Relaxed surfaces of PtLu (Pm-3m)

Miller indices refer to the conventional cell with roughly a = 3.4 Å. A slab's termination, or an adsorbate's site, needn't be the most stable one. Unless it was free, the lattice is the bulk crystal's, which may come from another functional.

A (110) slab (4 Lu and 4 Pt atoms), relaxed in r2SCAN:
8
Lattice="3.4045 0 0 0 4.8147 0 0 0 22.4621" pbc="T T F"
Lu 1.702 2.407 7.604
Pt 0 0 7.857
Pt 0 2.407 9.949
Lu 1.702 0 10.059
Lu 1.702 2.407 12.403
Pt 0 0 12.513
Pt 0 2.407 14.605
Lu 1.702 0 14.858

A (110) slab with H added as an adsorbate (1 H, 16 Lu and 16 Pt atoms), relaxed in r2SCAN with the first 16 atoms held:
33
Lattice="6.809 4.8147 0 -6.809 4.8147 0 0 0 22.4621" pbc="T T F"
Lu -1.702 2.407 6.354
Lu 1.702 2.407 6.354
Lu -1.702 7.222 6.354
Lu 1.702 7.222 6.354
Pt 0 0 6.607
Pt -3.405 4.815 6.607
Pt 0 4.815 6.607
Pt 3.405 4.815 6.607
Pt -3.405 2.407 8.699
Pt 0 2.407 8.699
Pt 3.405 2.407 8.699
Pt 0 7.222 8.699
Lu -5.107 4.815 8.809
Lu -1.702 4.815 8.809
Lu 1.702 4.815 8.809
Lu 5.107 4.815 8.809
Lu -1.693 7.266 11.143
Lu 1.693 7.266 11.143
Lu -1.71 2.432 11.155
Lu 1.71 2.432 11.155
Pt 0 0.114 11.337
Pt -3.397 4.847 11.252
Pt 0 4.84 11.259
Pt 3.397 4.847 11.252
Pt -3.413 2.432 13.343
Pt 3.413 2.432 13.343
Pt 0 7.259 13.348
Pt 0 2.346 13.427
Lu -5.09 4.827 13.625
Lu 5.09 4.827 13.625
Lu -1.697 4.858 13.604
Lu 1.697 4.858 13.604
H 0 3.631 14.615

A (110) slab with H added as an adsorbate (1 H, 16 Lu and 16 Pt atoms), relaxed in r2SCAN with the first 16 atoms held:
33
Lattice="6.809 4.8147 0 -6.809 4.8147 0 0 0 22.4621" pbc="T T F"
Lu -1.702 2.407 6.354
Lu 1.702 2.407 6.354
Lu -1.702 7.222 6.354
Lu 1.702 7.222 6.354
Pt 0 0 6.607
Pt -3.405 4.815 6.607
Pt 0 4.815 6.607
Pt 3.405 4.815 6.607
Pt -3.405 2.407 8.699
Pt 0 2.407 8.699
Pt 3.405 2.407 8.699
Pt 0 7.222 8.699
Lu -5.107 4.815 8.809
Lu -1.702 4.815 8.809
Lu 1.702 4.815 8.809
Lu 5.107 4.815 8.809
Lu -1.701 2.414 11.146
Lu 1.699 2.404 11.145
Lu -1.7 7.218 11.145
Lu 1.7 7.228 11.146
Pt -6.789 4.816 11.231
Pt -0.021 4.816 11.231
Pt 3.404 4.816 11.201
Pt -3.405 4.816 11.295
Pt 0 2.408 13.343
Pt 3.404 2.518 13.299
Pt 3.404 7.114 13.301
Pt 0 7.223 13.343
Lu 1.674 4.816 13.568
Lu 5.134 4.816 13.568
Lu -5.03 4.819 13.708
Lu -1.781 4.819 13.709
H -3.406 4.818 15.036

A (110) slab with H added as an adsorbate (1 H, 16 Lu and 16 Pt atoms), relaxed in r2SCAN with the first 16 atoms held:
33
Lattice="6.809 4.8147 0 -6.809 4.8147 0 0 0 22.4621" pbc="T T F"
Lu -1.702 2.407 6.354
Lu 1.702 2.407 6.354
Lu -1.702 7.222 6.354
Lu 1.702 7.222 6.354
Pt 0 0 6.607
Pt -3.405 4.815 6.607
Pt 0 4.815 6.607
Pt 3.405 4.815 6.607
Pt -3.405 2.407 8.699
Pt 0 2.407 8.699
Pt 3.405 2.407 8.699
Pt 0 7.222 8.699
Lu -5.107 4.815 8.809
Lu -1.702 4.815 8.809
Lu 1.702 4.815 8.809
Lu 5.107 4.815 8.809
Lu -1.733 2.407 11.133
Lu 1.733 2.407 11.133
Lu -1.676 7.222 11.161
Lu 1.676 7.222 11.161
Pt 0 0.086 11.312
Pt 0 4.729 11.312
Pt -3.405 4.815 11.273
Pt 3.405 4.815 11.273
Pt -3.358 7.222 13.344
Pt 3.358 7.222 13.344
Pt 0 7.222 13.379
Pt 0 2.407 13.458
Lu -5.099 4.847 13.624
Lu -1.71 4.782 13.624
Lu 1.71 4.782 13.624
Lu 5.099 4.847 13.624
H 0 2.407 15.085

A (110) slab with CO added as an adsorbate (1 C, 16 Lu, 1 O and 16 Pt atoms), relaxed in r2SCAN with the first 16 atoms held:
34
Lattice="6.809 4.8147 0 -6.809 4.8147 0 0 0 22.4621" pbc="T T F"
Lu -1.702 2.407 6.354
Lu 1.702 2.407 6.354
Lu -1.702 7.222 6.354
Lu 1.702 7.222 6.354
Pt 0 0 6.607
Pt -3.405 4.815 6.607
Pt 0 4.815 6.607
Pt 3.405 4.815 6.607
Pt -3.405 2.407 8.699
Pt 0 2.407 8.699
Pt 3.405 2.407 8.699
Pt 0 7.222 8.699
Lu -5.107 4.815 8.809
Lu -1.702 4.815 8.809
Lu 1.702 4.815 8.809
Lu 5.107 4.815 8.809
Lu -1.702 7.232 11.14
Lu 1.707 7.233 11.129
Lu -1.7 2.394 11.168
Lu 1.693 2.412 11.158
Pt -3.38 4.812 11.215
Pt 0.01 4.785 11.235
Pt 3.408 4.815 11.231
Pt -0.009 0.034 11.302
Pt -3.413 7.214 13.323
Pt 0.007 7.214 13.311
Pt 3.396 7.209 13.327
Pt -0.004 2.567 13.49
Lu -5.07 4.785 13.635
Lu -1.687 4.845 13.585
Lu 1.698 4.874 13.594
Lu 5.054 4.734 13.733
C 0.119 1.14 14.91
O -0.868 0.809 15.597

A (110) slab with CO added as an adsorbate (1 C, 16 Lu, 1 O and 16 Pt atoms), relaxed in r2SCAN with the first 16 atoms held:
34
Lattice="6.809 4.8147 0 -6.809 4.8147 0 0 0 22.4621" pbc="T T F"
Lu -1.702 2.407 6.354
Lu 1.702 2.407 6.354
Lu -1.702 7.222 6.354
Lu 1.702 7.222 6.354
Pt 0 0 6.607
Pt -3.405 4.815 6.607
Pt 0 4.815 6.607
Pt 3.405 4.815 6.607
Pt -3.405 2.407 8.699
Pt 0 2.407 8.699
Pt 3.405 2.407 8.699
Pt 0 7.222 8.699
Lu -5.107 4.815 8.809
Lu -1.702 4.815 8.809
Lu 1.702 4.815 8.809
Lu 5.107 4.815 8.809
Lu 1.725 2.378 11.1
Lu 1.68 7.193 11.1
Lu -1.702 2.403 11.225
Lu -1.702 7.189 11.159
Pt -0.026 4.75 11.308
Pt -3.378 4.75 11.308
Pt 3.435 4.783 11.254
Pt -0.031 9.597 11.254
Pt 0.198 2.37 13.42
Pt 3.352 2.394 13.355
Pt 0.053 7.208 13.354
Pt 3.207 7.185 13.421
Lu 5.107 4.745 13.633
Lu -5.118 4.777 13.596
Lu 1.713 4.777 13.596
Lu -1.702 4.922 13.72
C -1.701 2.335 14.346
O -1.7 3.304 15.205

A (110) slab with CO added as an adsorbate (1 C, 16 Lu, 1 O and 16 Pt atoms), relaxed in r2SCAN with the first 16 atoms held:
34
Lattice="6.809 4.8147 0 -6.809 4.8147 0 0 0 22.4621" pbc="T T F"
Lu -1.702 2.407 6.354
Lu 1.702 2.407 6.354
Lu -1.702 7.222 6.354
Lu 1.702 7.222 6.354
Pt 0 0 6.607
Pt -3.405 4.815 6.607
Pt 0 4.815 6.607
Pt 3.405 4.815 6.607
Pt -3.405 2.407 8.699
Pt 0 2.407 8.699
Pt 3.405 2.407 8.699
Pt 0 7.222 8.699
Lu -5.107 4.815 8.809
Lu -1.702 4.815 8.809
Lu 1.702 4.815 8.809
Lu 5.107 4.815 8.809
Lu -1.716 7.223 11.127
Lu 1.712 7.22 11.128
Lu -1.688 2.407 11.153
Lu 1.688 2.407 11.151
Pt -3.38 4.807 11.239
Pt 3.379 4.81 11.24
Pt 0 0.019 11.294
Pt -0.004 4.824 11.327
Pt 3.366 2.38 13.331
Pt 3.438 7.191 13.329
Pt -0.007 7.27 13.287
Pt 0.012 2.143 13.43
Lu -5.052 4.71 13.608
Lu 5.052 4.72 13.608
Lu -1.676 4.884 13.674
Lu 1.669 4.881 13.675
C -0.013 3.144 15.063
O -0.001 4.392 15.288

A (110) slab with CO added as an adsorbate (1 C, 16 Lu, 1 O and 16 Pt atoms), relaxed in r2SCAN with the first 16 atoms held:
34
Lattice="6.809 4.8147 0 -6.809 4.8147 0 0 0 22.4621" pbc="T T F"
Lu -1.702 2.407 6.354
Lu 1.702 2.407 6.354
Lu -1.702 7.222 6.354
Lu 1.702 7.222 6.354
Pt 0 0 6.607
Pt -3.405 4.815 6.607
Pt 0 4.815 6.607
Pt 3.405 4.815 6.607
Pt -3.405 2.407 8.699
Pt 0 2.407 8.699
Pt 3.405 2.407 8.699
Pt 0 7.222 8.699
Lu -5.107 4.815 8.809
Lu -1.702 4.815 8.809
Lu 1.702 4.815 8.809
Lu 5.107 4.815 8.809
Lu 1.718 2.407 11.143
Lu -1.718 7.222 11.144
Lu -1.701 2.407 11.157
Lu 1.701 7.222 11.158
Pt 0 -0.001 11.253
Pt 0 4.815 11.253
Pt -3.404 4.733 11.366
Pt 3.405 4.896 11.366
Pt -0.009 2.407 13.335
Pt 0.01 7.222 13.337
Pt 3.404 2.407 13.363
Pt -3.405 2.407 13.641
Lu 1.674 4.773 13.621
Lu 5.134 4.773 13.622
Lu -5.135 4.857 13.621
Lu -1.675 4.856 13.622
C 3.402 7.222 15.53
O 3.402 7.222 16.689
